Relaxed structures from a DFT study of a C vacancy near the interface of SiO2 on 4H-SiC(11-20)

They can include metastable forms and reference structures, such as a clean host or a free molecule. Learned potentials proposed many of the starting structures, and made any amorphous part.

A periodic cell (C79H4O57Si106), relaxed in r2SCAN:
246
Lattice="10.6618 0 0 0 10.0772 0 0.455 0.5969 26.1351" pbc="T T T"
C 8.142 2.25 0.457
Si 2.843 0.221 0.58
C 2.838 2.149 0.555
Si 8.415 0.389 0.671
Si 1.033 2.733 0.737
Si 6.353 2.777 0.73
Si 4.592 5.25 0.716
C 4.581 7.145 0.662
Si 6.392 7.686 0.69
C 1.121 9.59 0.672
C 6.612 9.58 0.692
C 0.923 4.636 0.766
C 6.35 4.65 0.804
Si 9.902 5.471 0.831
C 10.001 7.397 0.83
Si 1.173 7.757 0.904
Si 10.676 0.288 1.998
Si 9.041 2.788 2.1
Si 5.507 0.178 2.163
C 0.142 2.143 2.221
C 5.483 2.063 2.217
Si 3.712 2.704 2.16
C 3.692 4.589 2.225
Si 3.727 7.752 2.246
C 3.705 9.657 2.16
C 9.024 4.666 2.282
Si 1.917 5.213 2.281
Si 7.247 5.243 2.317
C 7.245 7.116 2.26
C 1.982 7.084 2.37
Si 8.968 7.869 2.431
C 8.172 1.99 3.642
Si 2.764 0.19 3.69
C 2.801 2.079 3.711
C 0.929 9.641 3.66
C 6.331 9.599 3.742
Si 8.15 10.067 3.75
Si 6.377 2.648 3.752
Si 1.024 2.701 3.772
C 1.024 4.581 3.808
C 6.358 4.551 3.809
Si 4.579 5.198 3.779
Si 9.912 5.213 3.823
C 4.591 7.098 3.78
C 9.92 7.094 3.845
Si 1.014 7.748 3.816
Si 6.344 7.72 3.788
Si 0.12 0.166 5.275
Si 5.444 0.166 5.28
C 0.138 2.055 5.302
C 5.469 2.054 5.294
Si 9.021 2.648 5.259
Si 3.687 2.683 5.275
C 9.012 4.546 5.325
C 3.684 4.574 5.311
Si 1.91 5.213 5.331
Si 7.241 5.191 5.335
C 1.908 7.114 5.342
C 7.246 7.091 5.321
Si 3.68 7.729 5.306
C 3.651 9.618 5.26
C 9.016 9.596 5.345
Si 9.025 7.71 5.364
Si 2.784 0.163 6.822
Si 8.111 0.161 6.849
C 2.796 2.057 6.819
C 8.123 2.051 6.82
Si 1.017 2.68 6.848
Si 6.346 2.677 6.843
C 4.572 7.098 6.839
Si 6.347 7.718 6.849
C 1.008 9.611 6.829
C 6.331 9.606 6.829
C 1.022 4.568 6.863
C 6.347 4.566 6.864
Si 4.573 5.201 6.85
Si 9.904 5.184 6.864
C 9.909 7.08 6.882
Si 1.019 7.722 6.869
C 5.455 2.055 8.385
C 10.784 2.058 8.392
Si 3.677 2.678 8.367
Si 9.007 2.677 8.375
C 3.684 4.567 8.387
C 9.013 4.563 8.394
Si 1.909 5.2 8.401
Si 7.239 5.198 8.396
C 1.911 7.097 8.399
C 7.24 7.094 8.385
Si 3.686 7.719 8.376
Si 9.015 7.717 8.402
C 3.672 9.607 8.367
C 9.002 9.607 8.387
Si 5.449 10.237 8.375
Si 10.78 10.241 8.378
C 2.782 2.051 9.898
C 8.114 2.055 9.919
Si 1.007 2.681 9.943
Si 6.338 2.678 9.934
C 1.023 4.568 9.941
C 6.353 4.567 9.935
Si 4.577 5.196 9.926
Si 9.909 5.198 9.925
C 4.582 7.09 9.902
C 9.914 7.094 9.931
Si 1.023 7.721 9.933
Si 6.356 7.719 9.918
C 1.003 9.614 9.924
C 6.336 9.609 9.918
Si 2.782 10.235 9.911
Si 8.114 10.237 9.923
Si 3.662 2.672 11.434
C 7.271 7.096 11.447
Si 3.696 7.705 11.432
C 5.439 2.058 11.48
C 10.767 2.072 11.507
Si 8.996 2.682 11.461
C 3.689 4.554 11.463
C 9.027 4.57 11.459
Si 1.923 5.202 11.479
Si 7.249 5.199 11.467
C 1.921 7.096 11.463
Si 9.042 7.726 11.467
C 3.669 9.595 11.453
C 8.998 9.613 11.459
Si 5.434 10.243 11.457
Si 10.774 10.249 11.472
C 2.73 2.027 12.915
C 4.641 7.028 12.906
C 8.078 2.039 12.995
Si 6.324 2.68 13.04
C 6.371 4.563 13.024
Si 4.59 5.151 13.01
Si 9.943 5.223 12.976
C 9.946 7.105 13.011
Si 1.066 7.735 13.016
Si 6.376 7.731 12.959
C 0.991 9.612 13.01
C 6.297 9.621 12.991
Si 2.758 10.224 12.991
Si 8.076 10.219 12.992
Si 1.012 2.717 13.06
C 1.075 4.614 13.053
Si 3.56 2.585 14.443
Si 8.967 2.723 14.445
Si 3.852 7.672 14.407
C 9.03 4.603 14.484
Si 7.279 5.292 14.503
C 2.068 7.199 14.539
C 7.255 7.152 14.506
Si 9.013 7.695 14.536
C 3.714 9.514 14.484
C 8.98 9.551 14.473
Si 10.69 10.21 14.514
C 5.349 2.031 14.569
C 10.713 2.029 14.583
C 3.718 4.489 14.598
Si 1.985 5.318 14.606
Si 5.442 10.213 14.585
H 8.491 9.93 15.379
H 2.862 2.068 15.635
O 4.754 7.255 15.744
O 0.953 5.05 15.835
O 3.053 9.472 15.811
O 6.193 9.458 15.842
O 5.465 2.683 15.884
O 6.43 4.998 15.867
Si 10.007 5.306 15.923
O 9.692 6.916 15.863
O 0.553 9.461 15.868
O 8.447 2.327 15.968
O 0.336 2.426 15.989
Si 4.983 4.274 16
Si 6.292 7.81 15.98
Si 1.777 8.402 15.966
Si 9.684 2.793 16.943
O 9.594 4.412 17.226
O 4.36 4.603 17.441
O 6.951 7.476 17.431
O 1.653 7.605 17.356
O 9.702 2.045 18.34
Si 7.179 8.112 18.92
Si 4.567 4.311 19.009
Si 1.732 7.811 18.953
O 8.62 8.867 18.985
O 5.875 9.047 19.142
O 3.304 8.08 19.216
O 3.983 2.871 19.361
O 6.136 4.338 19.372
O 0.634 8.937 19.357
O 3.786 10.472 19.609
O 1.409 6.491 19.844
Si 9.339 2.12 19.909
O 3.787 5.398 19.89
Si 4.427 9.039 19.854
Si 9.842 9.217 20.015
O 7.794 2.477 20.141
O 7.206 7.074 20.152
Si 3.334 1.747 20.286
O 1.736 1.948 20.292
O 9.689 0.67 20.481
O 10.205 3.22 20.711
Si 6.898 3.706 20.656
Si 2.491 5.729 20.791
Si 1.02 2.985 21.303
O 1.804 4.394 21.368
O 7.749 4.875 21.361
O 9.747 8.412 21.406
O 4.61 8.662 21.415
Si 7.178 6.362 21.605
O 5.838 3.214 21.747
O 3.761 1.741 21.844
O 3.02 6.634 22.032
O 5.657 6.366 22.174
Si 4.416 7.386 22.393
Si 5.036 2.21 22.702
O 8.095 7.047 22.746
O 1.024 2.348 22.8
Si 9.001 8.38 22.832
O 5.937 0.953 23.112
O 8.038 9.637 23.14
O 8.127 2.132 23.882
O 4.413 7.914 23.916
Si 7.293 0.733 23.974
O 4.55 2.982 24.022
O 10.08 3.902 24.022
O 10.13 8.274 23.997
Si 0.878 3.22 24.148
O 2.243 4.104 24.332
O 7.626 4.676 24.408
Si 8.678 3.418 24.701
Si 3.659 3.745 25.108
Si 3.98 8.397 25.383
Si 10.319 9.057 25.392
O 1.032 9.976 25.447
O 9.219 10.258 25.407
O 4.333 5.174 25.523
Si 7.788 5.88 25.508
O 7.467 7.5 25.474
O 3.937 10.043 25.455
O 6.658 10.598 25.49
O 0.768 2.53 25.614
H 6.036 2.965 25.695
O 9.4 5.778 25.697
O 2.485 7.803 25.73
H 1.899 5.644 26.034

A periodic cell (C79H4O57Si106), relaxed in r2SCAN:
246
Lattice="10.6618 0 0 0 10.0772 0 0.455 0.5969 26.1351" pbc="T T T"
C 8.07 2.18 0.541
Si 2.807 0.134 0.619
C 2.81 2.05 0.592
C 6.354 9.555 0.617
Si 4.576 5.201 0.733
C 4.591 7.085 0.675
C 10.131 7.151 0.749
Si 6.383 7.662 0.68
C 1.118 9.446 0.723
Si 0.985 2.534 0.782
Si 6.312 2.78 0.787
C 0.926 4.446 0.808
C 6.346 4.649 0.834
Si 9.94 5.309 0.799
Si 1.243 7.599 0.867
Si 7.979 0.332 0.968
Si 8.996 2.73 2.15
Si 5.399 0.158 2.16
Si 3.684 2.659 2.188
C 3.693 4.54 2.245
C 7.371 7.195 2.228
C 3.65 9.602 2.199
Si 0.103 10.021 2.234
C 0.048 1.915 2.264
C 5.449 2.05 2.261
C 9.046 4.615 2.284
Si 1.918 5.116 2.296
Si 7.289 5.268 2.317
Si 3.738 7.701 2.257
Si 9.254 7.79 2.272
C 2.013 6.99 2.379
Si 8.042 0.269 3.544
C 2.782 2.036 3.738
C 8.112 2.136 3.733
C 6.309 9.622 3.714
Si 2.801 0.147 3.75
Si 0.989 2.615 3.786
Si 6.338 2.707 3.785
C 1.023 4.506 3.818
C 6.36 4.599 3.808
Si 4.586 5.2 3.782
Si 9.932 5.179 3.821
C 4.64 7.097 3.774
C 9.98 7.06 3.824
Si 1.085 7.672 3.848
Si 6.407 7.751 3.764
C 1.057 9.555 3.783
C 8.997 9.626 5.167
Si 0.121 0.143 5.284
Si 5.458 0.168 5.284
C 0.118 2.033 5.328
C 5.457 2.062 5.313
Si 3.678 2.672 5.29
Si 9.01 2.688 5.297
C 3.698 4.559 5.316
C 9.024 4.57 5.339
Si 1.924 5.169 5.341
Si 7.252 5.211 5.337
C 7.27 7.106 5.307
Si 3.723 7.713 5.313
Si 9.038 7.733 5.295
C 3.69 9.602 5.296
C 1.956 7.064 5.363
Si 2.793 0.157 6.831
Si 8.126 0.168 6.774
C 2.792 2.052 6.832
C 8.123 2.058 6.831
C 4.602 7.092 6.845
C 9.921 7.106 6.846
Si 6.372 7.724 6.84
C 1.014 9.601 6.837
C 6.354 9.612 6.819
Si 1.014 2.671 6.86
Si 6.349 2.683 6.851
C 1.025 4.56 6.873
C 6.361 4.572 6.865
Si 4.587 5.197 6.854
Si 9.915 5.206 6.86
Si 1.039 7.713 6.867
C 9.013 9.614 8.339
C 5.46 2.058 8.39
C 10.788 2.055 8.403
Si 3.682 2.677 8.373
Si 9.014 2.681 8.379
C 3.694 4.566 8.39
C 9.026 4.572 8.39
Si 1.919 5.197 8.404
Si 7.251 5.204 8.396
C 1.926 7.094 8.401
C 7.258 7.099 8.379
Si 3.702 7.717 8.376
Si 9.031 7.726 8.378
C 3.686 9.606 8.371
Si 5.464 10.241 8.369
Si 10.79 10.239 8.378
C 2.789 2.052 9.904
C 8.121 2.06 9.919
Si 1.015 2.683 9.949
Si 6.346 2.682 9.935
C 1.032 4.571 9.945
C 6.363 4.571 9.934
Si 4.587 5.198 9.928
Si 9.919 5.204 9.922
C 4.595 7.092 9.903
C 9.925 7.1 9.916
Si 1.036 7.723 9.932
Si 6.37 7.723 9.912
C 1.013 9.615 9.925
C 6.348 9.612 9.911
Si 2.793 10.236 9.914
Si 8.124 10.243 9.894
Si 3.67 2.675 11.437
C 7.282 7.101 11.444
Si 3.707 7.709 11.432
C 9.008 9.618 11.438
C 5.447 2.063 11.481
C 10.775 2.076 11.512
Si 9.005 2.687 11.459
C 3.699 4.558 11.464
C 9.037 4.575 11.456
Si 1.932 5.205 11.481
Si 7.259 5.204 11.466
C 1.932 7.1 11.464
Si 9.053 7.731 11.455
C 3.68 9.599 11.455
Si 5.445 10.248 11.453
Si 10.784 10.253 11.47
C 2.738 2.032 12.919
C 4.65 7.034 12.907
C 8.085 2.045 12.992
Si 6.332 2.686 13.04
C 6.38 4.569 13.023
Si 4.599 5.156 13.009
Si 9.952 5.228 12.972
C 9.955 7.111 13.003
Si 1.075 7.741 13.016
Si 6.385 7.736 12.957
C 1 9.617 13.009
C 6.306 9.627 12.987
Si 2.767 10.229 12.992
Si 8.085 10.224 12.978
Si 1.02 2.722 13.066
C 1.083 4.619 13.055
Si 3.568 2.592 14.445
Si 8.973 2.729 14.441
Si 3.86 7.678 14.409
C 9.038 4.609 14.48
Si 7.288 5.299 14.501
C 2.075 7.206 14.544
C 7.264 7.16 14.506
Si 9.023 7.7 14.528
C 3.722 9.52 14.486
C 8.989 9.556 14.46
Si 10.697 10.217 14.511
C 5.357 2.039 14.57
C 10.717 2.035 14.59
C 3.725 4.497 14.596
Si 1.992 5.324 14.608
Si 5.45 10.221 14.583
H 8.492 9.936 15.361
H 2.868 2.079 15.638
O 4.764 7.263 15.746
O 0.96 5.051 15.836
O 3.06 9.478 15.815
O 6.204 9.468 15.839
O 5.469 2.693 15.885
O 6.438 5.006 15.867
Si 10.014 5.311 15.92
O 9.704 6.923 15.854
O 0.558 9.469 15.867
O 8.439 2.338 15.961
O 0.327 2.425 16.003
Si 4.989 4.286 15.996
Si 6.302 7.821 15.981
Si 1.781 8.41 15.972
Si 9.668 2.801 16.946
O 9.592 4.422 17.223
O 4.361 4.628 17.433
O 6.957 7.499 17.438
O 1.645 7.626 17.369
O 9.647 2.061 18.347
Si 7.173 8.135 18.929
Si 4.559 4.298 18.994
Si 1.725 7.81 18.969
O 8.614 8.889 19.011
O 5.859 9.064 19.148
O 3.304 8.056 19.231
O 4.012 2.828 19.289
O 6.127 4.348 19.366
O 0.628 8.931 19.396
O 3.723 10.45 19.644
Si 9.304 2.131 19.921
O 3.748 5.338 19.902
O 1.398 6.487 19.853
Si 4.413 9.036 19.865
Si 9.834 9.231 20.047
Si 3.299 1.769 20.245
O 1.707 2.016 20.233
O 7.754 2.464 20.179
O 7.205 7.093 20.158
O 9.689 0.689 20.493
O 10.168 3.239 20.715
Si 6.875 3.722 20.661
Si 2.469 5.719 20.807
Si 0.986 2.998 21.299
O 7.758 4.88 21.343
O 1.752 4.414 21.413
O 4.615 8.652 21.421
O 9.723 8.45 21.453
Si 7.185 6.362 21.6
O 3.696 1.831 21.809
O 5.791 3.293 21.758
O 3.026 6.627 22.035
O 5.66 6.345 22.153
Si 4.428 7.369 22.388
Si 4.982 2.253 22.668
O 0.99 2.309 22.774
O 8.092 7.035 22.758
Si 8.96 8.392 22.872
O 5.89 0.968 22.967
O 7.976 9.619 23.201
Si 7.149 0.711 23.937
O 4.472 7.889 23.913
O 8.084 2.034 23.979
O 4.533 2.916 24.055
O 10.039 3.778 24.075
O 10.049 8.352 24.065
Si 0.85 3.12 24.165
O 2.214 4.009 24.351
O 7.59 4.59 24.444
Si 8.638 3.329 24.78
Si 3.624 3.664 25.144
Si 4.015 8.337 25.383
O 6.45 10.482 25.38
Si 7.777 5.823 25.515
O 7.487 7.454 25.482
Si 10.308 8.98 25.52
O 1.02 9.889 25.497
O 3.89 9.973 25.481
O 0.755 2.392 25.613
O 4.314 5.088 25.558
O 9.382 5.645 25.7
O 2.547 7.672 25.695
H 6.001 2.949 25.751
O 9.264 10.125 25.99
H 1.909 5.413 26.062

A periodic cell (C79H4O57Si106, charge +1, net moment 1 μB), relaxed in r2SCAN:
246
Lattice="10.6618 0 0 0 10.0772 0 0.455 0.5969 26.1351" pbc="T T T"
C 8.013 2.133 0.333
C 2.823 2.039 0.581
Si 2.825 0.132 0.663
Si 1.004 2.564 0.723
Si 6.285 2.764 0.734
Si 4.554 5.17 0.73
C 4.538 7.051 0.692
Si 6.314 7.625 0.717
C 0.917 4.476 0.774
C 6.324 4.623 0.811
Si 9.911 5.313 0.801
C 10.063 7.204 0.775
C 1.081 9.459 0.755
Si 1.197 7.616 0.906
C 6.42 9.431 1.011
Si 8.973 2.631 2.04
Si 0.12 0.076 2.247
C 0.07 1.957 2.221
Si 3.684 2.631 2.191
C 3.676 4.511 2.246
Si 5.432 0.13 2.307
C 5.46 2.019 2.256
C 9.015 4.538 2.256
Si 1.903 5.106 2.29
Si 7.256 5.185 2.316
C 7.293 7.091 2.261
Si 3.716 7.673 2.283
Si 9.08 7.707 2.294
C 3.663 9.579 2.251
C 1.984 6.979 2.393
C 2.773 2.011 3.741
C 8.135 1.995 3.669
Si 2.786 0.123 3.78
Si 8.119 0.118 3.833
Si 0.986 2.613 3.785
Si 6.341 2.632 3.782
C 1.004 4.496 3.812
C 6.355 4.525 3.817
Si 4.573 5.148 3.793
Si 9.898 5.129 3.806
C 4.614 7.05 3.797
C 9.922 7.045 3.815
Si 6.378 7.679 3.814
C 1.006 9.543 3.785
C 6.363 9.563 3.824
Si 1.042 7.65 3.851
C 0.122 1.998 5.325
C 5.457 2.016 5.323
Si 3.672 2.636 5.304
Si 9.017 2.628 5.287
C 3.683 4.523 5.324
C 9.011 4.515 5.33
Si 1.907 5.143 5.348
C 7.254 7.048 5.342
Si 3.699 7.672 5.335
C 3.682 9.565 5.317
C 9.023 9.556 5.325
Si 0.134 10.189 5.341
Si 5.46 0.127 5.36
Si 7.237 5.152 5.354
C 1.923 7.041 5.366
Si 9.023 7.662 5.354
C 2.79 2.014 6.844
C 8.12 2.014 6.831
Si 1.013 2.636 6.876
Si 6.342 2.643 6.871
C 1.018 4.522 6.878
C 6.348 4.528 6.879
Si 4.573 5.158 6.872
Si 9.907 5.151 6.875
C 9.914 7.048 6.874
C 4.582 7.053 6.862
Si 1.028 7.673 6.893
Si 6.355 7.676 6.879
C 1.019 9.563 6.869
C 6.347 9.566 6.877
Si 2.795 10.198 6.867
Si 8.118 10.201 6.874
C 5.454 2.02 8.407
C 10.783 2.019 8.413
Si 3.676 2.642 8.394
Si 9.009 2.644 8.395
C 3.685 4.53 8.402
C 9.016 4.531 8.401
Si 1.911 5.161 8.421
Si 7.241 5.163 8.417
C 1.916 7.057 8.416
C 7.248 7.057 8.403
Si 3.691 7.68 8.402
Si 9.021 7.681 8.413
C 3.68 9.569 8.399
C 9.012 9.571 8.397
Si 5.455 10.203 8.418
Si 10.788 10.204 8.415
C 2.782 2.019 9.918
C 8.114 2.025 9.93
C 6.355 4.536 9.949
Si 4.579 5.164 9.945
Si 9.912 5.168 9.94
C 4.588 7.058 9.919
C 9.919 7.063 9.938
Si 6.361 7.688 9.941
C 1.008 9.581 9.95
C 6.342 9.577 9.944
Si 2.785 10.204 9.942
Si 8.118 10.208 9.942
Si 1.008 2.65 9.969
Si 6.339 2.649 9.957
C 1.024 4.536 9.955
Si 1.028 7.689 9.954
C 5.438 2.033 11.497
C 10.767 2.046 11.527
Si 3.661 2.646 11.455
Si 8.998 2.657 11.475
C 3.691 4.528 11.475
C 9.029 4.544 11.467
Si 1.925 5.175 11.497
Si 7.252 5.173 11.484
C 1.925 7.069 11.477
C 7.276 7.07 11.462
Si 3.699 7.679 11.451
Si 9.046 7.7 11.48
C 3.673 9.569 11.473
C 9.003 9.587 11.471
Si 5.437 10.218 11.482
Si 10.777 10.224 11.498
C 2.728 2.006 12.933
C 4.646 7.006 12.918
C 8.076 2.018 12.999
C 6.373 4.543 13.035
Si 4.592 5.13 13.022
Si 9.946 5.203 12.986
C 9.95 7.085 13.019
Si 1.069 7.714 13.031
Si 6.38 7.711 12.976
C 0.993 9.591 13.03
C 6.301 9.602 13.008
Si 2.759 10.204 13.009
Si 8.078 10.199 13.007
Si 1.011 2.696 13.087
Si 6.324 2.662 13.057
C 1.075 4.592 13.066
Si 8.962 2.708 14.446
Si 3.856 7.655 14.418
Si 3.558 2.571 14.461
C 9.032 4.588 14.489
Si 7.283 5.277 14.514
C 7.258 7.138 14.521
C 2.072 7.18 14.546
Si 9.017 7.678 14.547
C 3.718 9.498 14.493
C 8.982 9.532 14.486
Si 10.69 10.191 14.537
C 5.347 2.02 14.586
C 10.704 2.009 14.611
C 3.716 4.475 14.6
Si 1.986 5.301 14.62
Si 5.441 10.204 14.598
H 8.488 9.909 15.39
H 2.85 2.061 15.65
O 0.953 5.024 15.845
O 4.759 7.245 15.754
O 3.053 9.461 15.815
O 5.45 2.678 15.901
O 6.433 4.984 15.876
Si 10.009 5.29 15.931
O 9.701 6.901 15.869
O 0.553 9.436 15.886
O 6.195 9.456 15.852
O 8.405 2.325 15.954
O 0.294 2.403 16.026
Si 4.979 4.275 15.999
Si 6.292 7.81 15.991
Si 1.783 8.384 15.969
Si 9.622 2.789 16.951
O 9.571 4.408 17.231
O 4.341 4.653 17.421
O 1.693 7.576 17.352
O 6.943 7.518 17.452
O 9.542 2.054 18.351
Si 1.783 7.853 18.935
Si 7.187 8.215 18.907
Si 4.582 4.331 18.976
O 8.652 8.93 18.952
O 5.889 9.169 19.145
O 3.372 8.075 19.192
O 4.113 2.825 19.252
O 6.16 4.441 19.317
O 0.703 9.028 19.264
O 3.667 10.468 19.656
Si 9.262 2.151 19.933
O 3.728 5.318 19.902
O 1.422 6.574 19.865
Si 4.435 9.09 19.853
Si 9.911 9.269 19.943
Si 3.306 1.827 20.198
O 1.726 2.136 20.168
O 7.2 7.195 20.15
O 7.725 2.525 20.266
O 9.699 0.703 20.471
Si 6.88 3.85 20.643
O 10.15 3.273 20.676
Si 2.47 5.764 20.805
Si 0.972 3.067 21.255
O 7.791 4.993 21.321
O 9.918 8.385 21.303
O 1.699 4.496 21.428
O 4.621 8.708 21.417
Si 7.208 6.473 21.587
O 5.71 3.565 21.719
O 3.69 1.931 21.768
O 3.056 6.656 22.031
O 5.703 6.438 22.186
Si 4.439 7.424 22.384
O 6.091 1.161 22.489
Si 5.02 2.373 22.536
O 0.964 2.356 22.729
O 8.124 7.2 22.707
Si 9.125 8.462 22.697
O 8.289 9.84 22.783
Si 7.45 1.009 23.322
O 8.354 2.363 23.432
O 4.433 7.928 23.923
O 4.627 2.819 24.037
O 10.136 8.358 23.966
Si 0.911 3.189 24.108
O 10.186 4.023 24.068
O 2.323 3.982 24.304
O 7.597 4.718 24.344
Si 8.715 3.506 24.545
O 6.971 0.825 24.844
Si 3.709 3.606 25.107
Si 3.983 8.333 25.4
Si 10.318 8.967 25.439
O 4.339 5.055 25.538
Si 7.74 5.868 25.505
O 7.434 7.487 25.498
O 1.011 9.914 25.532
O 3.944 9.976 25.541
O 0.764 2.441 25.552
O 9.341 5.704 25.71
O 2.493 7.715 25.716
H 5.901 2.948 25.751
O 9.227 10.077 25.779
H 1.907 5.454 26.034
Si 7.978 0.935 26.117

A periodic cell (C79H4O57Si106, charge +1, net moment 1 μB), relaxed in r2SCAN:
246
Lattice="10.6618 0 0 0 10.0772 0 0.455 0.5969 26.1351" pbc="T T T"
C 8.121 2.209 0.478
Si 2.821 0.193 0.601
C 2.826 2.111 0.568
Si 8.254 0.347 0.674
Si 1.021 2.672 0.737
Si 6.333 2.767 0.738
Si 4.58 5.222 0.711
C 4.571 7.117 0.657
Si 6.37 7.657 0.667
C 1.082 9.538 0.702
C 6.519 9.556 0.663
C 0.928 4.575 0.771
C 6.347 4.637 0.8
Si 9.914 5.393 0.801
C 10.033 7.304 0.786
Si 1.185 7.698 0.899
Si 0.077 0.226 2.12
Si 9.028 2.762 2.111
Si 5.474 0.173 2.156
C 0.119 2.089 2.238
C 5.472 2.055 2.227
Si 3.7 2.688 2.168
C 3.692 4.571 2.228
C 7.265 7.121 2.237
Si 3.731 7.73 2.247
C 3.69 9.636 2.174
C 9.027 4.641 2.274
Si 1.918 5.181 2.284
Si 7.248 5.228 2.308
Si 9.033 7.729 2.335
C 1.99 7.053 2.373
Si 2.786 0.181 3.714
C 8.156 2.035 3.674
C 2.797 2.067 3.72
C 0.967 9.619 3.702
C 6.357 9.603 3.715
Si 8.118 0.129 3.804
Si 1.019 2.686 3.787
Si 6.355 2.667 3.762
C 1.024 4.565 3.809
C 6.359 4.562 3.805
Si 4.579 5.197 3.78
Si 9.918 5.194 3.821
C 4.609 7.098 3.774
C 9.93 7.092 3.825
Si 1.038 7.725 3.824
Si 6.368 7.72 3.782
Si 0.136 0.168 5.298
Si 5.456 0.17 5.288
C 0.137 2.054 5.312
C 5.469 2.056 5.298
Si 3.686 2.682 5.286
Si 9.027 2.67 5.287
C 3.69 4.572 5.311
C 9.017 4.558 5.327
Si 1.916 5.203 5.339
Si 7.243 5.195 5.34
C 1.921 7.104 5.344
C 7.254 7.095 5.313
Si 3.697 7.722 5.31
Si 9.026 7.711 5.349
C 3.672 9.613 5.266
C 9.024 9.603 5.311
Si 2.797 0.165 6.834
C 2.8 2.058 6.824
C 8.127 2.056 6.825
C 4.582 7.097 6.839
C 1.019 9.61 6.834
C 6.344 9.609 6.824
Si 8.118 0.168 6.854
Si 1.023 2.682 6.863
Si 6.349 2.682 6.853
C 1.026 4.57 6.866
C 6.353 4.569 6.863
Si 4.578 5.201 6.857
Si 9.912 5.193 6.871
C 9.915 7.091 6.866
Si 1.029 7.721 6.875
Si 6.355 7.719 6.853
C 5.461 2.057 8.387
C 10.79 2.06 8.398
Si 3.683 2.681 8.377
Si 9.014 2.683 8.388
C 3.691 4.569 8.389
C 9.02 4.569 8.393
Si 1.916 5.202 8.41
Si 7.245 5.201 8.403
C 1.918 7.098 8.399
C 7.248 7.097 8.382
Si 3.693 7.719 8.382
Si 9.023 7.72 8.402
C 3.682 9.608 8.37
C 9.013 9.61 8.379
Si 5.457 10.24 8.383
Si 10.79 10.244 8.389
C 2.789 2.053 9.902
C 8.12 2.058 9.921
Si 6.344 2.681 9.942
C 1.029 4.571 9.944
C 6.359 4.57 9.936
Si 4.583 5.198 9.934
Si 9.916 5.202 9.932
C 4.589 7.092 9.902
C 9.92 7.097 9.927
Si 1.03 7.724 9.939
Si 6.363 7.721 9.923
C 1.011 9.616 9.927
C 6.344 9.611 9.917
Si 2.79 10.237 9.92
Si 8.121 10.241 9.926
Si 1.014 2.684 9.954
Si 3.668 2.675 11.441
C 7.277 7.099 11.447
Si 3.702 7.707 11.438
C 5.445 2.061 11.482
C 10.774 2.075 11.511
Si 9.003 2.686 11.468
C 3.695 4.557 11.465
C 9.033 4.573 11.46
Si 1.929 5.205 11.486
Si 7.255 5.202 11.474
C 1.927 7.099 11.464
Si 9.048 7.729 11.47
C 3.676 9.598 11.456
C 9.005 9.616 11.457
Si 5.441 10.246 11.463
Si 10.781 10.253 11.48
C 2.736 2.03 12.918
C 4.646 7.031 12.907
C 8.084 2.043 12.997
Si 6.33 2.683 13.046
C 6.377 4.566 13.025
Si 4.595 5.154 13.016
Si 9.948 5.226 12.981
C 9.951 7.109 13.011
Si 1.071 7.738 13.021
Si 6.381 7.734 12.963
C 0.997 9.615 13.013
C 6.303 9.625 12.993
Si 2.763 10.228 12.997
Si 8.081 10.223 12.995
Si 1.018 2.72 13.069
C 1.08 4.617 13.056
Si 3.566 2.588 14.449
Si 8.973 2.726 14.449
Si 3.855 7.675 14.41
C 9.034 4.606 14.487
Si 7.285 5.295 14.508
C 2.072 7.202 14.541
C 7.259 7.155 14.509
Si 9.018 7.698 14.54
C 3.719 9.517 14.488
C 8.986 9.554 14.474
Si 10.695 10.214 14.52
C 5.355 2.034 14.573
C 10.718 2.032 14.59
C 3.722 4.493 14.6
Si 1.99 5.322 14.612
Si 5.447 10.217 14.591
H 8.494 9.933 15.378
H 2.864 2.07 15.638
O 4.757 7.255 15.745
O 0.958 5.051 15.838
O 3.058 9.474 15.814
O 6.198 9.46 15.845
O 5.467 2.687 15.887
O 6.433 5.001 15.87
Si 10.012 5.308 15.929
O 9.698 6.919 15.863
O 0.558 9.462 15.872
O 8.447 2.331 15.969
O 0.337 2.427 15.996
Si 4.985 4.279 16.003
Si 6.293 7.812 15.984
Si 1.781 8.404 15.971
Si 9.682 2.796 16.948
O 9.595 4.415 17.23
O 4.357 4.61 17.442
O 6.942 7.479 17.439
O 1.657 7.604 17.358
O 9.689 2.048 18.345
Si 7.168 8.123 18.922
Si 4.561 4.281 19.002
Si 1.733 7.791 18.957
O 8.615 8.869 18.983
O 5.862 9.06 19.146
O 3.315 8.019 19.229
O 4.043 2.801 19.306
O 6.126 4.349 19.38
O 0.64 8.923 19.367
O 3.699 10.42 19.622
O 1.393 6.473 19.846
Si 9.321 2.11 19.912
O 3.741 5.308 19.915
Si 4.411 9.018 19.853
Si 9.841 9.211 20.007
O 7.772 2.46 20.149
Si 3.317 1.739 20.248
O 1.729 2.01 20.25
O 7.195 7.09 20.162
O 9.688 0.662 20.483
O 10.173 3.209 20.732
Si 6.89 3.704 20.653
Si 2.461 5.71 20.805
Si 0.997 2.989 21.301
O 1.742 4.413 21.43
O 7.751 4.87 21.353
O 9.732 8.404 21.401
O 4.613 8.651 21.417
Si 7.173 6.353 21.598
O 3.736 1.762 21.811
O 5.836 3.229 21.763
O 3.016 6.624 22.031
O 5.655 6.349 22.177
Si 4.414 7.37 22.381
Si 5.011 2.208 22.673
O 1.015 2.308 22.788
O 8.091 7.024 22.755
Si 8.992 8.358 22.822
O 5.905 0.931 23.056
O 8.028 9.608 23.168
Si 7.237 0.707 23.932
O 8.11 2.08 23.9
O 4.418 7.9 23.912
O 4.54 2.928 24.032
O 10.069 3.848 24.03
O 10.129 8.263 23.987
Si 0.87 3.167 24.141
O 2.229 4.058 24.343
O 7.608 4.628 24.41
Si 8.664 3.376 24.694
Si 3.649 3.702 25.106
Si 3.973 8.369 25.373
Si 10.325 9.004 25.392
O 4.325 5.13 25.527
Si 7.78 5.848 25.49
O 7.47 7.473 25.468
O 1.018 9.949 25.477
O 3.898 10.013 25.474
O 9.22 10.186 25.509
O 6.601 10.572 25.453
O 0.756 2.479 25.615
H 6.025 2.941 25.702
O 9.39 5.722 25.682
O 2.484 7.762 25.721
H 1.906 5.569 26.033
